Relaxed structures from a DFT study of the As vacancy at the Ga core of the 90° Shockley partial in GaAs (F-43m)

They can include metastable forms and reference structures, such as a clean host or a free molecule. Learned potentials proposed many of the starting structures, and made any amorphous part.

The defect in the dipole's cell (As287Ga288, charge -1), relaxed in r2SCAN:
575
Lattice="19.6274 -19.6999 0.0151 21.968 19.6999 -0.0305 0 0 16.0337" pbc="T T T"
As 20.453 -16.824 0.02
Ga 22.742 -15.995 0.018
As 15.683 -13.532 0.017
As 22.635 -13.539 0.012
Ga 18.003 -12.71 0.017
Ga 24.92 -12.689 0.011
As 10.974 -10.268 0.021
As 17.966 -10.247 0.017
As 24.886 -10.243 0.008
Ga 13.297 -9.409 0.018
Ga 20.287 -9.434 0.013
As 20.312 -6.976 0.017
As 27.203 -6.987 0.001
As 13.329 -6.915 0.004
Ga 22.632 -6.155 0.01
Ga 29.505 -6.182 0.011
Ga 8.582 -6.142 0.008
Ga 15.681 -6.114 0.032
As 22.738 -3.7 0.014
As 29.551 -3.735 -0.003
Ga 3.807 -2.87 0.009
Ga 25.056 -2.866 -0.004
Ga 18.149 -2.849 0.032
Ga 1.157 0.419 0.04
Ga 7.85 0.407 0.006
Ga 20.768 0.423 0.034
As 35.455 2.821 0.006
As 21.12 2.867 0.015
As 14.393 3.057 -0.005
Ga 30.569 3.571 0.048
Ga 23.464 3.694 0.006
Ga 37.762 3.706 -0.005
Ga 16.675 3.786 0.008
As 30.596 6.073 0.013
As 16.722 6.212 0.005
As 23.576 6.153 0.004
Ga 32.932 6.934 -0.005
Ga 19.016 7.007 0.002
Ga 25.91 6.963 0.004
As 25.941 9.427 -0.002
As 19.026 9.45 0.002
Ga 14.434 10.22 0.018
Ga 28.268 10.24 0.003
Ga 21.324 10.267 -0.004
As 14.407 12.653 0.048
As 21.282 12.72 -0.008
As 28.237 12.708 -0.013
Ga 16.691 13.478 -0.012
Ga 23.583 13.54 -0.012
As 23.477 15.995 -0.018
Ga 18.859 16.803 -0.015
As 15.778 -3.648 0.05
As 3.496 -0.415 0.078
As 18.41 -0.4 0.084
Ga 31.865 -3.008 0.156
Ga 14.02 0.665 0.165
As 32.418 -0.618 0.61
Ga 11.666 0.895 0.614
As 34.692 -0.605 1.744
As 12.174 -3.481 1.909
As 28.711 -0.461 1.913
As 10.991 2.882 1.907
Ga 8.714 7.008 1.949
As 16.995 -16.817 2.02
Ga 19.297 -15.986 2.022
As 19.176 -13.532 2.018
As 26.066 -13.533 2
Ga 14.464 -12.755 2.02
Ga 21.481 -12.715 2.014
As 14.46 -10.265 2.017
As 21.441 -10.26 2.013
As 28.312 -10.262 1.991
Ga 30.618 -9.495 1.998
Ga 9.81 -9.422 2.027
Ga 16.794 -9.434 2.023
Ga 23.744 -9.434 2.011
As 30.603 -7.074 2
As 16.827 -6.961 2.033
As 23.765 -6.984 2.011
As 9.808 -6.923 2.014
Ga 19.167 -6.151 2.024
Ga 26.072 -6.17 2.002
Ga 12.141 -6.041 1.984
As 5.013 -3.687 2.021
As 19.277 -3.692 2.033
As 26.154 -3.717 1.997
Ga 35.101 -3.018 1.995
Ga 21.617 -2.864 2.016
Ga 28.462 -2.918 1.996
Ga 7.316 -2.803 2.006
Ga 14.636 -2.729 2.035
As 21.893 -0.414 2.025
Ga 24.241 0.422 1.977
Ga 39.303 0.429 1.994
As 4.274 2.867 2.004
As 17.68 2.873 2.03
As 24.616 2.865 2.005
Ga 34.148 3.551 2.001
Ga 6.541 3.72 1.982
Ga 20 3.691 2.023
Ga 27.001 3.658 1.999
Ga 13.225 3.824 1.994
As 27.078 6.13 2.006
As 34.097 6.06 1.994
As 13.272 6.242 1.999
As 20.117 6.151 2.012
Ga 29.432 6.918 2.024
Ga 15.578 6.992 2.013
Ga 22.431 6.977 2.009
As 15.583 9.425 2.019
As 22.467 9.438 2.004
As 29.454 9.411 2.007
Ga 17.872 10.251 2.009
Ga 24.782 10.259 2.002
As 17.832 12.696 2.006
As 24.753 12.721 1.996
Ga 20.118 13.527 1.998
Ga 27.068 13.55 1.992
As 20.013 15.979 1.991
Ga 22.291 16.817 1.986
As 21.995 19.275 1.995
Ga 32.891 -6.293 2.092
Ga 4.689 0.419 2.069
Ga 17.275 0.431 2.111
As 31.695 2.75 2.101
As 32.851 -3.869 2.183
As 7.09 -0.352 2.177
As 14.87 -0.294 2.245
Ga 30.987 0.365 2.329
As 38.093 -0.427 3.926
Ga 27.636 0.379 3.913
Ga 35.695 0.398 3.904
As 9.872 6.229 3.941
As 20.46 -16.824 4.022
Ga 22.752 -15.999 4.02
As 15.675 -13.546 4.02
As 22.63 -13.548 4.016
Ga 17.997 -12.721 4.019
Ga 24.922 -12.728 4.009
As 10.974 -10.278 4.029
As 17.967 -10.259 4.02
As 24.869 -10.283 4.011
Ga 27.164 -9.479 4
Ga 13.294 -9.403 4.011
Ga 20.287 -9.441 4.017
As 20.319 -6.984 4.019
As 27.154 -7.049 4.006
As 13.313 -6.901 3.997
Ga 29.463 -6.328 4.004
Ga 22.635 -6.156 4.013
Ga 8.622 -6.121 4.031
Ga 15.669 -6.101 4.031
As 29.444 -3.919 3.984
As 22.743 -3.702 4.012
As 36.225 -3.75 4.028
As 8.55 -3.61 4.034
As 15.751 -3.63 4.043
Ga 10.968 -3.196 4.002
Ga 3.792 -2.88 4.021
Ga 25.062 -2.879 3.999
Ga 18.138 -2.845 4.035
As 3.484 -0.425 4.015
As 25.318 -0.426 3.989
Ga 1.155 0.421 4.007
Ga 20.792 0.421 4.042
As 28.138 2.813 4.024
As 35.417 2.848 3.992
As 7.654 2.892 3.989
As 14.26 2.903 4
As 21.134 2.868 4.021
Ga 16.566 3.696 4.032
Ga 23.474 3.694 4.009
Ga 37.752 3.691 3.983
Ga 9.879 3.803 3.972
As 16.676 6.149 4.02
As 23.585 6.156 4.01
Ga 32.935 6.922 4.008
Ga 12.154 7.038 4.003
Ga 18.979 6.97 4.015
Ga 25.919 6.969 4.007
As 19.01 9.423 4.011
As 25.953 9.438 4.005
As 12.132 9.458 4.006
Ga 14.444 10.208 4.029
Ga 21.309 10.252 4.009
Ga 28.284 10.256 4.007
As 21.273 12.708 4.004
As 28.262 12.737 3.999
Ga 16.685 13.503 4.014
Ga 23.573 13.531 4
As 23.466 15.986 3.991
Ga 18.847 16.821 3.983
As 18.427 -0.398 4.089
Ga 30.564 3.593 4.1
As 30.589 6.084 4.055
As 14.422 12.63 4.057
Ga 31.663 -3.049 4.181
Ga 8.439 0.514 4.167
Ga 13.48 0.527 4.268
As 31.129 -0.644 4.628
Ga 10.913 0.485 5.103
As 28.863 -0.63 5.764
As 10.991 2.889 5.913
As 16.966 -16.824 6.022
Ga 19.278 -16 6.022
As 19.164 -13.542 6.025
As 26.069 -13.53 6.012
Ga 14.503 -12.712 6.025
Ga 21.472 -12.726 6.02
As 21.431 -10.269 6.022
As 28.314 -10.266 6.003
As 14.48 -10.238 6.012
Ga 30.612 -9.473 6.028
Ga 9.811 -9.429 6.038
Ga 16.81 -9.423 6.022
Ga 23.734 -9.446 6.012
As 30.596 -7.05 6.033
As 16.843 -6.958 6.018
As 23.75 -6.997 6.018
As 9.813 -6.934 6.04
Ga 26.057 -6.203 6.014
Ga 12.158 -6.093 6.024
Ga 19.181 -6.149 6.022
As 26.115 -3.757 6.011
As 5 -3.704 6.022
As 19.299 -3.693 6.021
Ga 28.42 -3.031 5.978
Ga 21.641 -2.864 6.02
Ga 35.057 -2.916 6.015
As 34.764 -0.458 5.953
As 6.941 -0.377 5.97
As 21.946 -0.416 6.022
Ga 4.61 0.419 5.996
Ga 24.281 0.425 6.013
Ga 39.245 0.417 5.954
As 4.275 2.873 6.001
As 17.683 2.87 6.032
As 24.612 2.872 6.017
Ga 6.548 3.724 5.995
Ga 20.005 3.69 6.021
Ga 26.979 3.677 6.007
Ga 34.231 3.668 6.036
Ga 13.236 3.799 5.993
As 27.073 6.144 6.016
As 34.153 6.139 6.012
As 13.264 6.225 6.011
As 20.119 6.15 6.018
Ga 29.42 6.95 6.04
Ga 8.724 6.998 5.964
Ga 15.57 6.986 6.025
Ga 22.434 6.974 6.014
As 15.582 9.419 6.033
As 22.468 9.434 6.012
As 29.449 9.43 6.02
Ga 17.872 10.247 6.014
Ga 24.783 10.252 6.011
As 17.836 12.692 6.012
As 24.75 12.713 6.004
Ga 20.116 13.541 6.003
Ga 27.064 13.538 6.008
As 20.011 15.996 5.992
Ga 22.292 16.83 5.991
As 21.989 19.288 5.968
Ga 32.895 -6.283 6.066
As 32.851 -3.862 6.117
As 12.208 -3.575 6.056
Ga 7.293 -2.811 6.064
Ga 14.636 -2.737 6.059
Ga 17.25 0.431 6.082
As 31.896 2.822 6.102
As 14.835 -0.286 6.186
Ga 32.468 0.417 6.335
As 10.343 -0.361 7.531
Ga 27.901 0.393 7.932
Ga 9.896 3.754 7.931
As 20.453 -16.825 8.023
Ga 22.744 -16.002 8.016
As 15.679 -13.537 8.033
As 22.634 -13.544 8.02
Ga 17.998 -12.712 8.032
Ga 24.918 -12.694 8.003
As 10.979 -10.27 8.045
As 24.877 -10.251 8.015
As 17.966 -10.248 8.031
Ga 13.308 -9.428 8.023
Ga 20.287 -9.433 8.028
Ga 27.179 -9.447 8.008
As 20.318 -6.973 8.031
As 27.184 -7.006 8.021
As 13.348 -6.948 8.009
Ga 22.639 -6.151 8.027
Ga 29.484 -6.215 8.035
Ga 8.593 -6.128 8.045
Ga 15.695 -6.129 8.024
As 29.513 -3.779 8.022
As 36.215 -3.756 8.008
As 8.512 -3.668 8.05
As 15.807 -3.67 8.017
As 22.757 -3.692 8.027
Ga 3.816 -2.863 8.033
Ga 18.175 -2.857 8.028
Ga 25.085 -2.868 8.023
Ga 10.802 -2.743 7.958
As 3.536 -0.405 8.031
As 18.499 -0.413 8.017
As 25.491 -0.426 7.952
As 38.205 -0.429 7.984
Ga 35.864 0.346 7.996
Ga 1.169 0.419 8.009
Ga 8.035 0.402 7.991
Ga 20.834 0.42 8.015
As 28.188 2.841 7.985
As 35.442 2.811 8.021
As 7.655 2.87 7.993
As 21.139 2.869 8.024
As 14.365 3.024 8.014
Ga 23.477 3.698 8.023
Ga 37.746 3.698 8.01
Ga 16.643 3.771 8.034
As 30.602 6.093 8.035
As 9.859 6.194 7.959
As 16.718 6.203 8.03
As 23.583 6.156 8.021
Ga 32.942 6.935 8.023
Ga 12.139 7.017 8.011
Ga 19.01 7.006 8.023
Ga 25.917 6.963 8.024
As 12.131 9.439 8.013
As 25.947 9.429 8.018
As 19.026 9.452 8.021
Ga 14.435 10.219 8.034
Ga 28.272 10.247 8.028
Ga 21.323 10.273 8.014
As 21.283 12.727 8.008
As 28.247 12.716 8.015
Ga 16.678 13.504 8.008
Ga 23.584 13.549 8.007
As 23.482 16.004 7.996
Ga 18.842 16.813 7.995
Ga 31.807 -3.015 8.145
Ga 30.597 3.604 8.074
As 14.406 12.647 8.058
Ga 13.918 0.636 8.313
As 32.295 -0.661 8.488
Ga 11.685 0.607 9.317
As 12.24 -3.574 9.885
As 34.67 -0.525 9.925
As 10.984 2.92 9.923
As 16.989 -16.818 10.032
Ga 19.291 -15.987 10.03
As 19.176 -13.53 10.032
As 26.057 -13.504 9.999
Ga 14.47 -12.751 10.041
Ga 21.481 -12.713 10.024
As 14.465 -10.263 10.035
As 21.439 -10.256 10.03
As 28.312 -10.259 10.008
Ga 30.613 -9.474 10.027
Ga 16.798 -9.43 10.038
Ga 23.744 -9.432 10.025
As 30.601 -7.054 10.032
As 16.832 -6.958 10.043
As 23.765 -6.979 10.031
As 9.826 -6.909 10.04
Ga 26.072 -6.164 10.027
Ga 12.169 -6.055 9.976
Ga 19.172 -6.148 10.038
As 5.03 -3.671 10.044
As 19.294 -3.687 10.042
As 26.167 -3.711 10.033
Ga 21.64 -2.857 10.032
Ga 28.482 -2.912 10.04
Ga 35.111 -2.919 10.023
Ga 14.679 -2.799 10.012
As 28.779 -0.459 10.016
As 21.968 -0.411 10.013
Ga 4.694 0.425 10.041
Ga 24.341 0.413 9.981
Ga 39.31 0.425 9.984
As 4.255 2.87 10.009
As 17.722 2.878 10.031
As 24.642 2.864 10.015
Ga 34.169 3.546 10.033
Ga 27.024 3.646 10.028
Ga 20.026 3.705 10.031
Ga 6.504 3.759 9.964
Ga 13.218 3.835 9.99
As 27.092 6.124 10.02
As 34.108 6.058 10.019
As 20.132 6.161 10.025
As 13.275 6.253 10.025
Ga 8.716 7.009 9.96
Ga 15.579 7.003 10.031
Ga 22.442 6.987 10.025
As 15.583 9.435 10.039
As 22.474 9.446 10.02
As 29.462 9.418 10.029
Ga 17.871 10.26 10.023
Ga 24.789 10.269 10.02
As 17.83 12.705 10.017
As 24.762 12.732 10.013
Ga 20.116 13.536 10.011
Ga 27.078 13.566 10.02
As 20.01 15.985 9.997
Ga 22.287 16.822 9.994
As 22.01 19.281 9.971
Ga 9.814 -9.406 10.051
Ga 32.895 -6.278 10.092
As 32.884 -3.868 10.144
Ga 7.346 -2.794 10.08
As 15.223 -0.394 10.097
As 7.089 -0.335 10.131
Ga 17.506 0.421 10.063
As 31.723 2.76 10.106
Ga 29.441 6.924 10.052
Ga 31.105 0.358 10.308
As 11.773 -0.376 11.632
Ga 11.183 -2.754 11.941
Ga 35.851 0.39 11.889
Ga 9.868 3.805 11.942
As 20.449 -16.822 12.034
Ga 22.738 -15.992 12.031
As 15.686 -13.535 12.042
As 22.628 -13.541 12.03
Ga 18.004 -12.71 12.038
Ga 24.917 -12.714 12.02
As 10.98 -10.275 12.046
As 24.873 -10.269 12.027
As 17.969 -10.247 12.042
Ga 27.169 -9.464 12.017
Ga 13.298 -9.394 12.031
Ga 20.289 -9.432 12.037
As 20.317 -6.973 12.043
As 27.166 -7.03 12.029
As 13.318 -6.902 12.013
Ga 29.466 -6.267 12.032
Ga 15.673 -6.11 12.049
Ga 22.636 -6.149 12.037
Ga 8.666 -6.012 12.044
As 29.488 -3.856 12.039
As 22.748 -3.694 12.04
As 36.242 -3.746 12.028
As 8.698 -3.502 12.045
Ga 3.782 -2.877 12.029
Ga 25.072 -2.869 12.039
Ga 18.156 -2.848 12.048
As 3.472 -0.419 11.993
As 25.353 -0.422 12.032
As 38.217 -0.421 11.986
Ga 1.15 0.422 11.998
Ga 20.871 0.421 12.047
As 35.444 2.839 12.026
As 14.293 2.886 11.977
As 21.159 2.873 12.028
As 7.579 3.013 11.999
Ga 16.591 3.697 12.026
Ga 23.496 3.696 12.023
Ga 37.758 3.7 12.006
As 16.687 6.15 12.03
As 9.859 6.235 11.963
As 23.6 6.161 12.022
Ga 32.94 6.926 12.025
Ga 12.144 7.039 12.022
Ga 18.987 6.973 12.026
Ga 25.932 6.978 12.019
As 19.012 9.424 12.022
As 12.132 9.462 12.026
As 25.969 9.451 12.017
Ga 14.441 10.224 12.047
Ga 21.31 10.256 12.022
Ga 28.3 10.288 12.024
As 21.271 12.71 12.015
As 28.304 12.776 12.015
Ga 16.688 13.512 12.026
Ga 23.571 13.534 12.012
As 23.458 15.988 12.002
Ga 18.867 16.824 12.004
As 15.771 -3.644 12.058
Ga 31.751 -3.033 12.14
As 18.531 -0.407 12.097
Ga 14.057 0.42 12.059
Ga 27.7 0.354 12.055
As 28.151 2.807 12.054
Ga 30.578 3.569 12.117
As 30.6 6.071 12.076
As 14.421 12.648 12.07
Ga 8.044 0.622 12.235
As 31.404 -0.658 12.508
Ga 10.276 0.6 13.245
As 28.955 -0.52 13.938
As 34.898 -0.46 13.948
As 10.958 2.904 13.931
As 16.98 -16.822 14.047
Ga 19.286 -15.993 14.045
As 19.172 -13.535 14.044
As 26.051 -13.498 14.041
Ga 14.503 -12.703 14.045
Ga 21.479 -12.718 14.04
As 21.437 -10.262 14.042
As 28.317 -10.256 14.022
As 14.475 -10.224 14.04
Ga 30.614 -9.457 14.044
Ga 9.812 -9.411 14.046
Ga 16.807 -9.413 14.047
Ga 23.741 -9.438 14.034
As 23.761 -6.987 14.04
As 30.606 -7.032 14.047
As 9.822 -6.915 14.043
Ga 26.068 -6.174 14.034
Ga 12.163 -6.057 14.033
Ga 19.171 -6.143 14.049
As 4.993 -3.707 14.026
As 26.154 -3.731 14.041
As 12.228 -3.568 14.035
Ga 21.627 -2.861 14.045
Ga 28.444 -2.889 14.009
Ga 35.099 -2.923 14.024
Ga 7.291 -2.817 14.007
As 6.741 -0.403 14.044
Ga 4.466 0.415 14.044
Ga 24.252 0.423 14.04
Ga 39.334 0.425 13.987
As 4.239 2.878 14.026
As 17.704 2.875 14.035
As 24.613 2.87 14.038
Ga 13.244 3.736 13.985
Ga 20.021 3.692 14.028
Ga 26.984 3.684 14.03
Ga 34.24 3.668 14.044
Ga 6.497 3.766 14.028
As 34.155 6.139 14.029
As 13.263 6.181 14.008
As 20.127 6.152 14.03
As 27.073 6.15 14.032
Ga 8.717 7.006 13.981
Ga 15.562 6.978 14.031
Ga 22.44 6.974 14.025
As 15.577 9.416 14.046
As 22.469 9.433 14.024
As 29.454 9.432 14.033
Ga 17.871 10.238 14.026
Ga 24.783 10.251 14.021
As 17.839 12.681 14.02
As 24.748 12.711 14.015
Ga 20.119 13.533 14.021
Ga 27.06 13.538 14.008
As 20.018 15.986 14.012
Ga 22.297 16.827 14.011
As 22.05 19.29 14.003
As 16.833 -6.948 14.053
Ga 32.905 -6.26 14.089
As 32.879 -3.836 14.133
As 19.283 -3.686 14.056
Ga 14.641 -2.788 14.086
As 21.917 -0.412 14.072
Ga 17.356 0.429 14.086
As 31.913 2.787 14.129
Ga 29.423 6.948 14.052
As 14.983 -0.343 14.171
Ga 32.622 0.397 14.31
As 10.089 -0.456 15.519
Ga 10.787 -2.8 15.92
Ga 27.743 0.377 15.882
Ga 35.963 0.383 15.935
Ga 27.187 -9.432 16.025
As 36.237 -3.784 16.018
As 8.486 -3.683 16.028
As 25.371 -0.424 16.018
As 38.269 -0.432 16.008
As 28.151 2.825 16.016
As 7.639 2.881 16.001
Ga 9.882 3.773 15.95
As 9.854 6.204 15.982
Ga 12.147 6.997 16.01
As 12.136 9.424 16.016
